Relaxed structures: P63/mmc Co(10-10) on F-43m BeTe(110)

7 cells of Co(10-10) on 3 of BeTe(110), with [0001] along [1-10]; the film is strained by −0.3% and −1.9% in the plane and +1.2% along its normal. The learned potential PET-MAD placed the film on the substrate, for up to three pairs of terminations. DFT then relaxed up to 6 Å on each side of the interface, with the rest of the substrate held and the rest of the film rigid, and the same atoms of each slab alone.

The interface (Be30Co84Te30), relaxed in r2SCAN+rVV10:
144
Lattice="3.9915 0 0 0 16.9345 0 0 0 44.8" pbc="T T F"
Te 0.005 1.301 6.819
Te 0.005 6.946 6.819
Te 0.005 12.59 6.819
Be 2.001 2.413 7.46
Be 2.001 8.058 7.46
Be 2.001 13.702 7.46
Be 0.002 0.013 8.9
Be 0.002 5.658 8.9
Be 0.002 11.303 8.9
Te 1.998 4.237 8.983
Te 1.998 9.882 8.983
Te 1.998 15.526 8.983
Te 0.002 1.399 10.947
Te 0.002 7.044 10.947
Te 0.002 12.689 10.947
Be 1.998 2.812 10.974
Be 1.998 8.457 10.974
Be 1.998 14.102 10.974
Be 0 0 12.944
Te 1.996 4.234 12.944
Be 0 5.645 12.944
Te 1.996 9.878 12.944
Be 0 11.29 12.944
Te 1.996 15.523 12.944
Te 0 1.411 14.94
Be 1.996 2.822 14.94
Te 0 7.056 14.94
Be 1.996 8.467 14.94
Te 0 12.701 14.94
Be 1.996 14.112 14.94
Be 0 0 16.936
Te 1.996 4.234 16.936
Be 0 5.645 16.936
Te 1.996 9.878 16.936
Be 0 11.29 16.936
Te 1.996 15.523 16.936
Te 0 1.411 18.931
Be 1.996 2.822 18.931
Te 0 7.056 18.931
Be 1.996 8.467 18.931
Te 0 12.701 18.931
Be 1.996 14.112 18.931
Te 2.019 4.26 20.867
Be 0.032 5.631 20.883
Te 1.981 9.918 20.887
Be 3.959 11.311 20.944
Te 1.965 15.531 20.866
Be 3.967 16.915 20.9
Be 2.032 2.785 22.751
Te 0.123 7.077 22.832
Be 2.131 8.445 22.76
Be 1.916 14.074 22.772
Te 0.008 1.427 22.858
Te 3.903 12.704 22.956
Te 2.084 15.579 24.66
Te 2.402 4.131 24.757
Te 2.548 9.693 24.841
Be 3.681 6.118 24.989
Be 3.361 0.644 25.135
Be 3.042 12.094 25.277
Co 0.783 2.296 26.541
Co 0.679 4.74 26.46
Co 0.689 9.587 26.53
Co 0.914 12.012 26.516
Co 0.911 16.863 26.535
Co 0.759 7.172 26.602
Co 0.878 14.37 26.569
Co 2.753 5.98 27.24
Co 2.758 8.349 27.194
Co 2.879 13.215 27.24
Co 2.904 15.617 27.233
Co 2.855 1.115 27.28
Co 2.755 3.502 27.254
Co 2.801 10.806 27.292
Co 0.769 3.542 28.631
Co 0.761 5.945 28.631
Co 0.819 1.12 28.661
Co 0.769 8.392 28.659
Co 0.797 10.803 28.654
Co 0.835 13.198 28.685
Co 0.847 15.638 28.655
Co 2.798 2.332 29.41
Co 2.777 4.742 29.398
Co 2.77 7.159 29.367
Co 2.79 9.579 29.388
Co 2.807 12.008 29.408
Co 2.835 14.431 29.384
Co 2.828 16.843 29.409
Co 0.799 2.335 30.801
Co 0.788 4.748 30.802
Co 0.786 7.167 30.794
Co 0.794 9.59 30.802
Co 0.806 12.008 30.82
Co 0.822 14.432 30.8
Co 0.815 16.847 30.812
Co 2.789 5.96 31.547
Co 2.805 1.122 31.555
Co 2.794 3.542 31.564
Co 2.791 8.375 31.555
Co 2.797 10.793 31.555
Co 2.805 13.221 31.554
Co 2.808 15.634 31.562
Co 0.802 1.122 32.969
Co 0.802 3.541 32.969
Co 0.802 5.96 32.969
Co 0.802 8.38 32.969
Co 0.802 10.799 32.969
Co 0.802 13.218 32.969
Co 0.802 15.637 32.969
Co 2.798 2.332 33.69
Co 2.798 4.751 33.69
Co 2.798 7.17 33.69
Co 2.798 9.589 33.69
Co 2.798 12.008 33.69
Co 2.798 14.428 33.69
Co 2.798 16.847 33.69
Co 0.802 2.332 35.131
Co 0.802 4.751 35.131
Co 0.802 7.17 35.131
Co 0.802 9.589 35.131
Co 0.802 12.008 35.131
Co 0.802 14.428 35.131
Co 0.802 16.847 35.131
Co 2.798 1.122 35.852
Co 2.798 3.541 35.852
Co 2.798 5.96 35.852
Co 2.798 8.38 35.852
Co 2.798 10.799 35.852
Co 2.798 13.218 35.852
Co 2.798 15.637 35.852
Co 0.802 1.122 37.293
Co 0.802 3.541 37.293
Co 0.802 5.96 37.293
Co 0.802 8.38 37.293
Co 0.802 10.799 37.293
Co 0.802 13.218 37.293
Co 0.802 15.637 37.293
Co 2.798 2.332 38.013
Co 2.798 4.751 38.013
Co 2.798 7.17 38.013
Co 2.798 9.589 38.013
Co 2.798 12.008 38.013
Co 2.798 14.428 38.013
Co 2.798 16.847 38.013

The strained slab of P63/mmc Co(10-10) alone (Co84), relaxed in r2SCAN+rVV10:
84
Lattice="3.9915 0 0 0 16.9345 0 0 0 25.6" pbc="T T F"
Co 0.801 2.332 7.115
Co 0.801 4.751 7.115
Co 0.801 7.171 7.115
Co 0.801 9.59 7.115
Co 0.801 12.009 7.115
Co 0.801 14.428 7.115
Co 0.801 16.848 7.115
Co 2.797 1.123 7.762
Co 2.797 3.542 7.762
Co 2.797 5.961 7.762
Co 2.797 8.38 7.762
Co 2.797 10.8 7.762
Co 2.797 13.219 7.762
Co 2.797 15.638 7.762
Co 0.801 1.123 9.188
Co 0.801 3.542 9.188
Co 0.801 5.961 9.188
Co 0.801 8.38 9.188
Co 0.801 10.8 9.188
Co 0.801 13.219 9.188
Co 0.801 15.638 9.188
Co 2.797 2.332 9.936
Co 2.797 4.751 9.936
Co 2.797 7.171 9.936
Co 2.797 9.59 9.936
Co 2.797 12.009 9.936
Co 2.797 14.428 9.936
Co 2.797 16.848 9.936
Co 0.801 2.332 11.354
Co 0.801 4.751 11.354
Co 0.801 7.171 11.354
Co 0.801 9.59 11.354
Co 0.801 12.009 11.354
Co 0.801 14.428 11.354
Co 0.801 16.847 11.354
Co 2.797 1.123 12.102
Co 2.797 3.542 12.102
Co 2.797 5.961 12.102
Co 2.797 8.38 12.102
Co 2.797 10.799 12.102
Co 2.797 13.219 12.102
Co 2.797 15.638 12.102
Co 0.801 1.123 13.521
Co 0.801 3.542 13.521
Co 0.801 5.961 13.521
Co 0.801 8.38 13.521
Co 0.801 10.799 13.521
Co 0.801 13.219 13.521
Co 0.801 15.638 13.521
Co 2.797 2.332 14.241
Co 2.797 4.751 14.241
Co 2.797 7.171 14.241
Co 2.797 9.59 14.241
Co 2.797 12.009 14.241
Co 2.797 14.428 14.241
Co 2.797 16.847 14.241
Co 0.801 2.332 15.682
Co 0.801 4.751 15.682
Co 0.801 7.171 15.682
Co 0.801 9.59 15.682
Co 0.801 12.009 15.682
Co 0.801 14.428 15.682
Co 0.801 16.847 15.682
Co 2.797 1.123 16.402
Co 2.797 3.542 16.402
Co 2.797 5.961 16.402
Co 2.797 8.38 16.402
Co 2.797 10.799 16.402
Co 2.797 13.219 16.402
Co 2.797 15.638 16.402
Co 0.801 1.123 17.844
Co 0.801 3.542 17.844
Co 0.801 5.961 17.844
Co 0.801 8.38 17.844
Co 0.801 10.799 17.844
Co 0.801 13.219 17.844
Co 0.801 15.638 17.844
Co 2.797 2.332 18.564
Co 2.797 4.751 18.564
Co 2.797 7.171 18.564
Co 2.797 9.59 18.564
Co 2.797 12.009 18.564
Co 2.797 14.428 18.564
Co 2.797 16.847 18.564
